Relaxed point defects in Pb5Zr4TiO15 (Cm)

Each is one defect in a periodic cell, named by the atoms that it adds and removes. Nearby atoms may have rearranged, and its site needn't be the most stable one. Unless it was free, the lattice is the bulk crystal's, which may come from another functional.

Cr in place of one Zr atom (CrO75Pb25Ti5Zr19, charge -1, atomic moments summing to 2.7 μB), loosely relaxed in r2SCAN:
125
Lattice="-2.9797 -8.7986 -0.0044 -8.939 2.9329 -0.0131 -2.6842 -2.9329 -20.5685" pbc="T T T"
Pb -8.641 -2.86 -20.568
Pb -11.576 -0.053 -20.466
O -12.183 -8.865 -20.314
O -6.306 -8.758 -20.344
O -9.234 -5.893 -20.334
O -12.225 -2.917 -20.345
O -6.229 -2.915 -20.33
Zr -11.965 -8.804 -18.261
Zr -6.052 -8.796 -18.312
Zr -9.016 -5.872 -18.3
Zr -11.989 -2.963 -18.297
Zr -6.03 -2.926 -18.29
O -13.691 -7.427 -18.229
O -4.763 -7.224 -18.177
O -10.731 -1.361 -18.193
O -7.69 -10.198 -18.072
O -7.697 -7.399 -18.074
O -10.679 -7.257 -18.104
O -10.667 -4.47 -18.117
O -4.717 -4.465 -18.124
O -7.679 -4.348 -18.111
O -7.71 -1.565 -18.112
Pb -5.774 -5.859 -16.423
Pb -2.799 -2.927 -16.425
Pb -8.677 -8.798 -16.323
Pb -11.648 -5.864 -16.295
Pb -8.677 -3 -16.306
O -6.264 -8.806 -16.127
O -3.351 -5.862 -16.133
O -9.284 -5.839 -16.118
O -6.295 -2.97 -16.116
O -9.345 0.026 -16.141
Zr -6.07 -8.801 -14.085
Zr -9.046 -5.865 -14.07
Zr -12.059 -2.932 -14.113
Zr -6.072 -2.928 -14.073
Zr -9.076 -0.004 -14.105
O -10.758 -7.242 -13.995
O -10.751 -4.481 -13.983
O -7.767 -4.302 -13.965
O -7.766 -1.541 -13.993
O -4.775 -1.374 -13.963
O -4.765 -10.335 -13.873
O -7.742 -7.405 -13.946
O -4.766 -7.257 -13.908
O -4.747 -4.448 -13.861
O -10.746 -1.393 -13.942
Pb -11.762 -5.852 -12.171
Pb -8.749 -8.769 -12.099
Pb -5.76 -5.871 -12.098
Pb -2.818 -2.97 -12.149
Pb -8.774 -2.886 -12.142
O -6.376 -8.805 -11.91
O -9.377 -5.86 -11.936
O -3.359 -5.911 -11.894
O -6.405 -2.865 -11.928
O -9.338 -0.071 -11.919
Ti -5.982 -8.835 -10.067
Ti -9.008 -5.783 -10.07
Ti -6.026 -2.874 -10.07
Ti -8.998 -0.029 -10.065
O -10.855 -7.393 -9.987
O -7.88 -7.282 -9.999
O -4.881 -7.336 -10.007
Ti -2.971 -5.963 -10.046
O -10.794 -4.451 -9.985
O -7.86 -4.392 -9.994
O -4.936 -4.364 -10.024
O -10.813 -1.524 -9.962
O -7.841 -1.472 -9.968
O -1.879 -1.49 -9.978
O -4.876 -1.435 -10.007
Pb -5.894 -5.836 -8.414
Pb -2.823 -3.016 -8.283
Pb -5.883 0.112 -8.328
Pb -11.817 -6.13 -8.188
Pb -8.836 -2.724 -8.19
O -6.423 -8.785 -8.136
O -9.429 -5.955 -8.123
O -3.484 -5.833 -8.129
O -6.437 -2.929 -8.123
O -9.406 -0.03 -8.073
Zr -6.193 -8.832 -6.1
Zr -3.215 -5.901 -6.098
Zr -9.167 -5.848 -6.086
Zr -6.196 -2.942 -6.089
Cr -9.26 -0.024 -6.073
O -7.881 -7.436 -6
O -10.878 -4.533 -5.973
O -7.878 -4.32 -5.958
O -7.925 -1.496 -6.019
O -10.782 -1.418 -5.98
O -7.946 1.46 -6.03
O -4.868 -7.284 -5.879
O -4.86 -4.454 -5.921
O -1.828 -1.552 -5.939
O -4.859 -1.415 -5.931
Pb -11.951 -6.094 -4.366
Pb -8.928 -2.704 -4.284
Pb -6.007 0.01 -4.311
Pb -2.913 -3.007 -4.243
Pb -5.871 -5.92 -4.142
O -9.483 -6.014 -3.98
O -6.519 -2.839 -3.965
O -9.384 -0.049 -4.011
O -3.526 0.033 -3.963
O -3.468 -5.803 -3.949
Zr -9.27 -5.873 -1.964
O -5.002 -7.209 -1.853
Zr -3.268 -5.901 -1.905
Zr -6.27 -2.908 -1.935
Zr -9.25 0.005 -1.927
Zr -3.298 -0.019 -1.939
O -4.966 -4.46 -1.806
O -1.992 -4.318 -1.759
O -7.992 -1.586 -1.769
O -1.988 -1.562 -1.813
O -7.921 -7.383 -1.721
O -10.851 -4.442 -1.672
O -7.904 -4.375 -1.726
O -4.975 -1.366 -1.742
O -7.924 1.516 -1.722
Pb -6.051 -5.835 -0.12
Pb -8.973 -2.98 -0.058
Pb -2.997 -2.953 -0.019

Cr in place of one Zr atom (CrO75Pb25Ti5Zr19, charge +1, atomic moments summing to 0.9 μB), loosely relaxed in r2SCAN:
125
Lattice="-2.9797 -8.7986 -0.0044 -8.939 2.9329 -0.0131 -2.6842 -2.9329 -20.5685" pbc="T T T"
Pb -8.657 -2.648 -20.381
O -6.261 -8.811 -20.317
O -9.264 -5.977 -20.273
O -12.25 -2.961 -20.332
O -6.197 -2.856 -20.278
Pb -11.533 0.012 -20.338
O -12.167 -8.904 -20.059
Zr -6.022 -8.816 -18.303
Cr -11.927 -8.73 -18.263
Zr -8.928 -5.778 -18.26
Zr -11.989 -2.989 -18.324
O -13.613 -7.524 -18.23
O -10.858 -7.499 -18.174
O -7.687 -4.257 -18.192
Zr -5.949 -2.99 -18.249
O -10.66 -1.433 -18.154
O -7.897 -1.4 -18.225
O -7.719 -7.428 -18.149
O -4.739 -7.261 -18.122
O -10.718 -4.591 -18.149
O -7.643 -10.225 -18.044
O -4.616 -4.429 -18.021
Pb -2.736 -2.98 -16.501
Pb -8.784 -2.662 -16.378
Pb -8.671 -8.792 -16.317
O -9.21 -0.125 -16.266
O -9.33 -5.976 -16.17
Pb -5.702 -6.033 -16.235
Pb -11.71 -5.65 -16.19
O -6.398 -2.776 -16.172
O -6.256 -8.74 -16.136
O -12.224 -3.117 -16.137
Zr -6.086 -2.946 -14.153
Zr -9.051 0.005 -14.172
Zr -6.065 -8.85 -14.093
Zr -9.036 -5.874 -14.127
O -10.78 -4.552 -14.073
O -4.772 -4.491 -14.07
Zr -12.022 -2.915 -14.076
O -4.703 -10.333 -13.965
O -7.73 -7.408 -13.989
O -4.811 -7.236 -14.012
O -7.78 -1.569 -13.995
O -10.692 -1.413 -13.989
O -4.789 -1.373 -14.009
O -10.685 -7.315 -13.924
O -7.722 -4.353 -13.929
Pb -8.786 -8.816 -12.209
Pb -5.82 -5.893 -12.21
Pb -8.738 -2.917 -12.171
Pb -11.728 -5.966 -12.149
Pb -2.761 -2.956 -12.115
O -6.376 -8.775 -11.952
O -9.347 -5.868 -11.955
O -3.406 -5.861 -11.958
O -6.353 -2.883 -11.966
O -9.323 -0.018 -11.961
Ti -5.999 -8.771 -10.099
Ti -8.966 -5.872 -10.102
Ti -3.031 -5.892 -10.095
Ti -6.006 -2.901 -10.104
O -10.867 -1.46 -10.058
O -1.917 -1.458 -10.051
Ti -8.96 -0.023 -10.097
O -10.831 -7.347 -10.031
O -7.829 -7.317 -9.997
O -4.87 -7.32 -10.025
O -10.835 -4.386 -10.028
O -7.847 -4.409 -10.024
O -4.879 -4.361 -10.008
O -7.834 -1.469 -10.009
O -4.863 -1.466 -9.995
Pb -5.87 -5.798 -8.371
Pb -2.913 -2.934 -8.414
Pb -11.803 -5.862 -8.341
Pb -8.817 -2.979 -8.316
Pb -5.838 0.018 -8.324
O -9.419 -5.844 -8.161
O -9.441 0.009 -8.166
O -6.408 -8.818 -8.134
O -3.468 -5.856 -8.148
O -6.438 -2.947 -8.135
Zr -6.219 -8.814 -6.082
Zr -9.178 -5.845 -6.088
Zr -3.227 -5.827 -6.09
Zr -6.188 -2.967 -6.07
Zr -9.19 -0.011 -6.122
O -7.885 -7.41 -5.997
O -10.878 -7.233 -5.994
O -10.9 -4.496 -5.995
O -4.928 -4.532 -5.981
O -7.926 -4.26 -5.991
O -7.845 -1.509 -5.936
O -10.846 -1.372 -5.939
O -4.892 -1.394 -5.929
O -4.836 -7.326 -5.821
O -1.834 -1.467 -5.803
Pb -12.06 -5.87 -4.394
Pb -8.874 -2.831 -4.162
Pb -5.929 -0.02 -4.212
Pb -5.882 -5.965 -4.082
O -9.421 -5.884 -3.963
Pb -2.876 -2.972 -4.032
O -3.467 -5.834 -3.929
O -6.496 -2.902 -3.924
O -9.409 -0.054 -3.925
O -3.564 0.083 -3.918
Zr -9.273 -5.861 -1.99
O -5.004 -7.179 -1.873
Zr -3.268 -5.921 -1.879
Zr -6.256 -2.881 -1.867
Zr -9.2 0.043 -1.868
Zr -3.309 0.011 -1.857
O -2.011 -4.299 -1.786
O -1.999 -1.561 -1.821
O -7.925 -7.352 -1.652
O -7.906 -4.382 -1.686
O -4.905 -4.412 -1.696
O -7.998 -1.601 -1.744
O -4.935 -1.384 -1.728
O -10.823 -4.447 -1.577
O -7.86 1.527 -1.599
Pb -3.072 -2.984 -0.111
Pb -6.059 -5.772 -0.039
Pb -8.972 -2.96 -0.025

Ag in place of one Pb atom (AgO75Pb24Ti5Zr20, charge -1), loosely relaxed in r2SCAN:
125
Lattice="-2.9797 -8.7986 -0.0044 -8.939 2.9329 -0.0131 -2.6842 -2.9329 -20.5685" pbc="T T T"
O -12.207 -8.79 -20.326
O -6.262 -8.794 -20.322
O -9.224 -5.879 -20.325
O -12.216 -2.915 -20.322
O -6.254 -2.931 -20.325
Zr -11.986 -8.797 -18.295
Zr -6.028 -8.802 -18.289
Zr -9.008 -5.869 -18.294
Zr -11.984 -2.931 -18.293
Zr -6.03 -2.936 -18.29
O -7.712 -10.179 -18.124
O -13.658 -7.404 -18.122
O -7.699 -7.406 -18.113
O -10.685 -7.249 -18.117
O -4.735 -7.243 -18.132
O -10.678 -4.472 -18.122
O -4.725 -4.474 -18.112
O -7.71 -4.314 -18.119
O -7.699 -1.539 -18.115
O -10.684 -1.381 -18.118
Pb -8.709 -8.803 -16.375
Pb -11.684 -5.868 -16.374
Pb -5.732 -5.869 -16.374
Pb -8.71 -2.936 -16.375
Pb -2.743 -2.929 -16.361
O -6.309 -8.797 -16.125
O -9.293 -5.864 -16.129
O -3.341 -5.872 -16.121
O -6.311 -2.93 -16.127
O -9.288 0.005 -16.127
Zr -6.083 -8.797 -14.092
Zr -9.061 -5.864 -14.098
Zr -12.045 -2.933 -14.102
Zr -6.082 -2.933 -14.095
Zr -9.06 -0.001 -14.095
O -10.742 -1.383 -13.955
O -4.772 -10.335 -13.931
O -7.749 -7.398 -13.929
O -4.779 -7.252 -13.931
O -10.738 -7.249 -13.944
O -10.733 -4.468 -13.948
O -4.772 -4.469 -13.93
O -7.761 -4.312 -13.949
O -7.747 -1.532 -13.932
O -4.78 -1.383 -13.944
Pb -8.773 -8.799 -12.165
Pb -11.753 -5.857 -12.168
Pb -8.769 -2.934 -12.16
Pb -2.813 -2.932 -12.155
Pb -5.789 -5.86 -12.147
O -6.381 -8.81 -11.922
O -3.399 -5.866 -11.914
O -9.364 -5.843 -11.934
O -6.375 -2.934 -11.924
O -9.37 -0.004 -11.926
Ti -6.005 -8.806 -10.08
Ti -3.025 -5.879 -10.067
Ti -8.982 -5.846 -10.091
Ti -6.001 -2.932 -10.079
Ti -8.972 0.007 -10.084
O -10.833 -7.331 -10.019
O -7.866 -7.31 -10.015
O -4.882 -7.346 -10.001
O -10.836 -4.393 -10.003
O -7.86 -4.389 -10.009
O -4.88 -4.387 -9.993
O -10.84 -1.486 -9.988
O -4.882 -1.466 -9.997
O -1.898 -1.458 -9.983
O -7.839 -1.446 -10.005
Pb -5.876 0.004 -8.355
Pb -11.83 -5.878 -8.329
Pb -5.855 -5.879 -8.319
Pb -2.853 -2.951 -8.317
Pb -8.839 -2.897 -8.325
O -9.406 0.007 -8.161
O -6.465 -8.779 -8.145
O -9.424 -5.856 -8.147
O -3.489 -5.88 -8.13
O -6.442 -2.928 -8.136
Zr -6.193 -8.839 -6.094
Zr -9.186 -5.856 -6.104
Zr -3.209 -5.8 -6.062
Zr -6.185 -2.926 -6.085
O -10.775 -1.443 -6.074
Zr -9.223 0.002 -6.063
O -10.83 -7.255 -5.971
O -4.921 -4.501 -5.953
O -7.849 -1.527 -5.966
O -1.845 -1.49 -6.017
O -4.923 -1.35 -5.97
O -7.851 -7.366 -5.914
O -4.925 -7.254 -5.948
O -10.888 -4.486 -5.947
O -7.899 -4.286 -5.944
Pb -11.897 -5.844 -4.26
Pb -5.928 -5.926 -4.248
Pb -8.898 -2.866 -4.241
Pb -5.949 0.023 -4.245
O -9.484 -5.867 -3.953
O -3.515 -5.928 -3.953
O -6.491 -2.896 -3.952
Ag -2.911 -2.622 -3.996
O -9.337 -0.036 -3.959
O -3.502 -0.026 -3.947
Zr -9.254 -0.006 -1.95
Zr -9.252 -5.859 -1.924
Zr -3.283 -5.849 -1.934
Zr -6.257 -2.937 -1.922
Zr -3.292 -0.009 -1.912
O -7.939 -7.406 -1.759
O -10.923 -4.474 -1.752
O -4.944 -4.471 -1.752
O -7.945 -4.31 -1.762
O -1.992 -1.565 -1.766
O -4.965 -7.257 -1.741
O -1.951 -4.345 -1.704
O -7.922 -1.532 -1.714
O -4.968 -1.383 -1.743
O -7.939 1.541 -1.717
Pb -5.959 -5.87 -0.021
Pb -2.976 -2.954 -0.004
Pb -8.954 -2.925 -0.037
Pb -5.992 0.004 -0.038
Pb -0.013 -0.006 -0.026

Ag in place of one Pb atom (AgO75Pb24Ti5Zr20, charge +1), relaxed in r2SCAN:
125
Lattice="-2.9797 -8.7986 -0.0044 -8.939 2.9329 -0.0131 -2.6842 -2.9329 -20.5685" pbc="T T T"
Pb -11.604 -5.554 -20.556
Pb -8.645 -3.076 -20.506
Pb -8.703 -9.045 -20.447
O -12.02 -3.069 -20.363
O -6.213 -9.036 -20.305
O -12.299 -8.898 -20.338
Ag -13.876 -7.65 -20.337
O -9.288 -5.659 -20.325
O -6.214 -2.796 -20.324
O -7.593 -7.338 -18.454
O -13.756 -7.491 -18.334
Zr -9.001 -5.93 -18.294
Zr -5.999 -2.985 -18.283
Zr -12.007 -2.908 -18.341
Zr -11.976 -8.846 -18.21
O -10.696 -7.24 -18.181
O -7.741 -4.264 -18.221
O -7.805 -10.109 -18.131
Zr -6.113 -8.725 -18.145
O -4.658 -4.464 -18.095
O -10.653 -4.438 -18.075
O -7.677 -1.513 -18.136
O -4.629 -7.341 -18.037
O -10.578 -1.503 -17.906
Pb -8.868 -3.036 -16.496
Pb -11.683 -5.827 -16.406
Pb -8.843 -9.124 -16.19
Pb -5.646 -5.895 -16.186
O -9.22 -5.84 -16.163
Pb -2.792 -3.206 -16.187
O -6.365 -8.754 -16.122
O -12.26 -8.633 -16.144
O -3.324 -5.814 -16.094
O -6.282 -2.833 -16.143
Zr -6.09 -8.796 -14.069
Zr -9.05 -5.872 -14.118
Zr -6.124 -2.95 -14.09
Zr -12.013 -2.945 -14.054
O -10.762 -1.341 -14.13
O -4.844 -1.333 -14.073
Zr -9.061 0.028 -14.091
O -4.802 -7.222 -14.039
O -10.707 -4.466 -13.963
O -4.792 -4.472 -14.017
O -4.767 -10.305 -13.886
O -10.7 -7.256 -13.934
O -7.752 -4.316 -13.942
O -7.75 -1.502 -13.921
O -7.709 -7.359 -13.838
Pb -8.81 -8.752 -12.158
Pb -5.827 -5.82 -12.163
Pb -11.727 -5.86 -12.136
Pb -8.759 -2.919 -12.135
Pb -2.811 -2.815 -12.077
O -6.394 -8.909 -11.94
O -9.364 -5.846 -11.934
O -3.403 -5.847 -11.942
O -6.357 -2.965 -11.933
O -9.397 -0.03 -11.942
Ti -6.022 -8.814 -10.084
O -7.865 -7.353 -10.058
O -10.843 -7.335 -10.067
Ti -8.984 -5.891 -10.097
Ti -3.043 -5.836 -10.08
Ti -5.988 -2.965 -10.077
Ti -8.988 0.017 -10.089
O -4.906 -7.369 -10.039
O -10.858 -4.382 -10.008
O -7.867 -4.419 -10.014
O -4.866 -4.417 -10.001
O -10.837 -1.484 -9.979
O -7.872 -1.458 -10.031
O -4.882 -1.499 -9.984
O -1.909 -1.487 -10.007
Pb -11.841 -5.787 -8.36
Pb -8.868 -2.919 -8.392
Pb -5.881 -0.052 -8.36
Pb -5.883 -5.909 -8.326
Pb -2.862 -2.946 -8.269
O -6.468 -8.779 -8.151
O -9.43 -5.925 -8.154
O -3.508 -5.922 -8.166
O -6.475 -2.923 -8.159
O -9.388 0.005 -8.146
Zr -6.212 -8.833 -6.091
Zr -3.23 -5.894 -6.104
Zr -9.222 -5.846 -6.107
O -10.898 -4.53 -6.098
Zr -6.216 -2.937 -6.113
O -10.892 -1.384 -6.061
Zr -9.181 -0.043 -6.088
O -4.965 -7.224 -5.992
O -4.917 -4.486 -6.017
O -1.907 -1.55 -5.99
O -4.95 -1.344 -6.03
O -7.837 -4.369 -5.926
O -7.882 -1.573 -5.916
O -7.836 -7.341 -5.818
O -7.798 1.448 -5.769
Pb -6.12 -5.887 -4.393
Pb -2.946 -2.951 -4.197
Pb -5.988 -0.003 -4.221
Pb -11.845 -6 -4.083
Pb -8.864 -2.977 -4.072
O -3.457 -5.83 -3.997
O -9.462 -5.64 -3.953
O -9.57 -0.059 -3.975
O -3.488 -0.107 -3.96
O -6.42 -2.962 -3.939
O -7.877 1.505 -2.193
Zr -3.392 -5.847 -2.014
Zr -9.227 -5.925 -1.933
Zr -6.279 -2.988 -1.901
O -7.938 -1.546 -1.874
Zr -3.269 0 -1.94
Zr -9.231 0.076 -1.918
O -7.948 -7.448 -1.846
O -5.046 -7.173 -1.834
O -10.971 -4.507 -1.751
O -7.905 -4.351 -1.778
O -2.001 -1.593 -1.786
O -1.998 -4.371 -1.734
O -4.887 -1.46 -1.618
O -4.828 -4.379 -1.547
Pb -3.171 -2.971 -0.199

Ag in place of one Pb atom (AgO75Pb24Ti5Zr20, charge -3), relaxed in r2SCAN:
125
Lattice="-2.9797 -8.7986 -0.0044 -8.939 2.9329 -0.0131 -2.6842 -2.9329 -20.5685" pbc="T T T"
O -6.154 -8.855 -20.364
O -12.11 -8.688 -20.359
O -9.135 -5.856 -20.368
Pb -5.53 -5.842 -20.285
O -12.133 -3.007 -20.27
O -6.184 -2.932 -20.33
Zr -12.005 -8.788 -18.354
Zr -9.003 -5.876 -18.367
Zr -6.018 -8.842 -18.337
O -4.752 -4.527 -18.254
Zr -6.047 -2.931 -18.328
O -7.7 -10.176 -18.156
O -4.757 -7.226 -18.206
Zr -11.912 -2.931 -18.235
O -13.589 -7.376 -18.061
O -7.641 -7.378 -18.122
O -10.635 -4.489 -18.082
O -7.685 -4.336 -18.094
O -7.666 -1.514 -18.059
O -10.589 -7.321 -18.044
O -10.59 -1.426 -18.04
Pb -8.78 -8.747 -16.5
Pb -5.791 -5.92 -16.444
Pb -8.703 -2.928 -16.415
Pb -11.624 -5.996 -16.298
Pb -2.654 -2.871 -16.203
O -6.291 -8.757 -16.145
O -12.214 -8.749 -16.106
O -9.222 -5.916 -16.113
O -3.394 -5.862 -16.134
O -6.266 -2.971 -16.131
Zr -6.103 -8.777 -14.127
Zr -9.043 -5.864 -14.087
Zr -12.044 -2.938 -14.117
Zr -6.08 -2.936 -14.114
Zr -9.022 -0.011 -14.061
O -4.808 -10.355 -14.043
O -10.733 -7.234 -13.975
O -10.715 -4.455 -13.99
O -10.758 -1.363 -14.043
O -7.725 -7.393 -13.853
O -4.789 -7.242 -13.945
O -4.748 -4.453 -13.882
O -7.712 -4.343 -13.907
O -7.717 -1.533 -13.918
O -4.749 -1.411 -13.914
Pb -5.803 -5.85 -12.177
Pb -2.861 -2.877 -12.212
Pb -8.736 -8.854 -12.099
Pb -11.724 -5.787 -12.094
Pb -8.714 -2.969 -12.049
O -9.416 0.049 -11.957
O -6.339 -8.89 -11.92
O -3.387 -5.896 -11.94
O -9.376 -5.796 -11.928
O -6.347 -2.953 -11.907
Ti -6.003 -8.82 -10.065
O -10.858 -7.304 -10.053
O -7.858 -7.323 -10.074
Ti -8.931 -5.837 -10.079
Ti -3.048 -5.833 -10.082
O -7.79 -4.399 -10.057
Ti -5.975 -3.025 -10.053
O -7.876 -1.41 -10.062
Ti -8.999 0.061 -10.1
O -4.865 -7.397 -9.993
O -10.868 -4.388 -10.041
O -4.813 -4.427 -9.984
O -10.858 -1.476 -10.018
O -4.879 -1.51 -10
O -1.886 -1.479 -9.932
Pb -11.845 -5.737 -8.338
Pb -2.85 -2.94 -8.307
Pb -5.908 -0.094 -8.331
Pb -5.856 -5.999 -8.182
O -9.407 -5.843 -8.172
Pb -8.832 -2.705 -8.213
O -9.394 -0.09 -8.174
O -6.502 -8.769 -8.148
O -3.449 -5.964 -8.132
O -6.433 -2.882 -8.138
O -1.812 -1.487 -6.186
O -4.999 -7.248 -6.119
Zr -9.222 -5.828 -6.128
Zr -3.249 -5.795 -6.055
O -4.937 -4.526 -6.128
O -7.922 -1.597 -6.128
O -10.745 -1.514 -6.112
O -5.031 -1.242 -6.06
Zr -3.241 -0.106 -6.058
Zr -9.261 0.029 -6.051
O -10.952 -4.561 -5.993
Zr -6.183 -2.942 -6.041
O -7.668 1.33 -5.997
O -7.795 -7.274 -5.879
O -7.875 -4.317 -5.944
Pb -6.26 0.15 -4.368
Pb -6.143 -6.145 -4.301
Pb -8.954 -2.833 -4.223
O -3.557 -6.188 -3.983
O -9.488 -5.894 -3.963
Pb -11.92 -5.616 -4.034
O -6.659 -2.739 -3.981
O -9.102 -0.177 -3.972
O -3.296 0.212 -3.967
Ag -3.505 -3.014 -3.702
Zr -3.351 -5.699 -1.969
Zr -6.146 -2.946 -1.992
Zr -3.317 -0.141 -1.964
Zr -9.261 -0.009 -1.973
Zr -9.218 -5.81 -1.91
O -11.043 -4.545 -1.928
O -7.999 -4.178 -1.885
O -7.785 -7.257 -1.765
O -5.159 -4.707 -1.673
O -5.077 -1.217 -1.679
O -7.802 1.445 -1.703
O -4.894 -7.399 -1.639
O -1.719 -4.535 -1.632
O -7.809 -1.437 -1.616
O -1.767 -1.445 -1.579
Pb -3.241 -8.676 -0.228
Pb -6.247 0.015 -0.17
Pb -6.115 -6.1 -0.081
Pb -8.987 -2.815 -0.117

Ag in place of one Pb atom (AgO75Pb24Ti5Zr20, charge -2, atomic moments summing to 0.6 μB), loosely relaxed in r2SCAN:
125
Lattice="-2.9797 -8.7986 -0.0044 -8.939 2.9329 -0.0131 -2.6842 -2.9329 -20.5685" pbc="T T T"
Pb -5.577 -5.927 -20.365
O -12.169 -8.764 -20.349
O -6.226 -8.816 -20.337
O -9.206 -5.859 -20.342
O -12.146 -3.015 -20.283
O -6.275 -2.86 -20.331
Zr -12.013 -8.797 -18.334
Zr -6.018 -8.85 -18.3
Zr -9.018 -5.865 -18.329
O -4.765 -4.515 -18.256
Zr -6.051 -2.927 -18.319
O -7.748 -10.136 -18.199
O -4.777 -7.218 -18.217
Zr -11.935 -2.932 -18.239
O -13.603 -7.38 -18.076
O -7.649 -7.361 -18.098
O -10.609 -7.321 -18.061
O -10.672 -4.504 -18.095
O -7.689 -4.336 -18.08
O -7.698 -1.531 -18.068
O -10.624 -1.418 -18.033
Pb -8.777 -8.744 -16.462
Pb -5.829 -5.884 -16.48
Pb -8.696 -2.915 -16.373
Pb -11.649 -5.993 -16.291
Pb -2.669 -2.914 -16.191
O -6.319 -8.778 -16.142
O -12.223 -8.742 -16.107
O -9.251 -5.921 -16.113
O -3.415 -5.856 -16.141
O -6.265 -2.953 -16.135
Zr -6.104 -8.778 -14.118
Zr -9.044 -5.862 -14.079
Zr -12.062 -2.946 -14.134
Zr -6.077 -2.939 -14.11
O -10.774 -1.359 -14.07
Zr -9.024 -0.007 -14.056
O -4.808 -10.356 -14.027
O -10.742 -7.23 -13.967
O -10.728 -4.459 -14
O -7.735 -7.397 -13.866
O -4.782 -7.257 -13.914
O -4.748 -4.452 -13.867
O -7.726 -4.329 -13.934
O -7.724 -1.537 -13.934
O -4.749 -1.413 -13.901
Pb -5.791 -5.866 -12.159
Pb -2.868 -2.906 -12.225
Pb -8.742 -8.852 -12.103
Pb -11.739 -5.778 -12.124
Pb -8.722 -2.957 -12.066
O -9.416 0.01 -11.959
O -6.345 -8.881 -11.918
O -3.373 -5.895 -11.936
O -9.376 -5.774 -11.935
O -6.355 -2.947 -11.91
Ti -5.997 -8.852 -10.069
O -10.869 -7.3 -10.057
O -7.881 -7.309 -10.065
Ti -8.956 -5.819 -10.082
Ti -3.032 -5.84 -10.08
Ti -5.968 -3.01 -10.056
Ti -9.001 0.059 -10.106
O -4.869 -7.402 -9.989
O -10.855 -4.391 -10.024
O -7.816 -4.38 -10.036
O -4.82 -4.421 -9.997
O -10.84 -1.486 -9.995
O -4.87 -1.494 -10.005
O -7.866 -1.409 -10.049
O -1.876 -1.493 -9.935
Pb -5.897 -0.049 -8.365
Pb -11.843 -5.76 -8.339
Pb -2.838 -2.966 -8.289
Pb -8.825 -2.722 -8.259
Pb -5.858 -6.021 -8.229
O -9.418 -5.865 -8.163
O -9.379 -0.09 -8.166
O -6.495 -8.751 -8.148
O -3.463 -5.942 -8.132
O -6.424 -2.878 -8.138
O -1.8 -1.485 -6.178
O -4.992 -7.237 -6.104
Zr -9.206 -5.818 -6.131
Zr -3.238 -5.809 -6.064
Zr -6.174 -2.94 -6.064
O -7.897 -1.58 -6.075
O -10.755 -1.492 -6.09
Zr -3.226 -0.104 -6.064
Zr -9.227 0.034 -6.055
O -10.943 -4.556 -6
O -4.915 -4.513 -6.042
O -5.012 -1.245 -6.037
O -7.797 -7.279 -5.868
O -7.868 -4.303 -5.939
O -7.673 1.367 -5.933
Pb -6.169 0.131 -4.354
Pb -6.097 -6.085 -4.308
Pb -8.913 -2.83 -4.235
Pb -11.886 -5.672 -4.083
O -3.529 -6.142 -3.974
O -9.49 -5.848 -3.956
Ag -3.176 -2.999 -4.049
O -6.562 -2.796 -3.969
O -9.205 -0.16 -3.972
O -3.327 0.189 -3.967
Zr -3.303 -0.095 -1.954
Zr -9.267 -0.011 -1.97
Zr -9.223 -5.82 -1.906
Zr -3.331 -5.798 -1.941
O -11.03 -4.556 -1.874
Zr -6.223 -2.95 -1.949
O -7.878 -7.344 -1.781
O -5.02 -4.568 -1.77
O -7.986 -4.225 -1.822
O -1.85 -4.444 -1.654
O -7.859 -1.476 -1.662
O -4.976 -1.349 -1.719
O -7.873 1.485 -1.717
O -4.919 -7.354 -1.64
O -1.824 -1.462 -1.591
Pb -0.172 -0.004 -0.165
Pb -6.091 0.031 -0.141
Pb -6.006 -6.025 -0.021
Pb -8.963 -2.805 -0.043
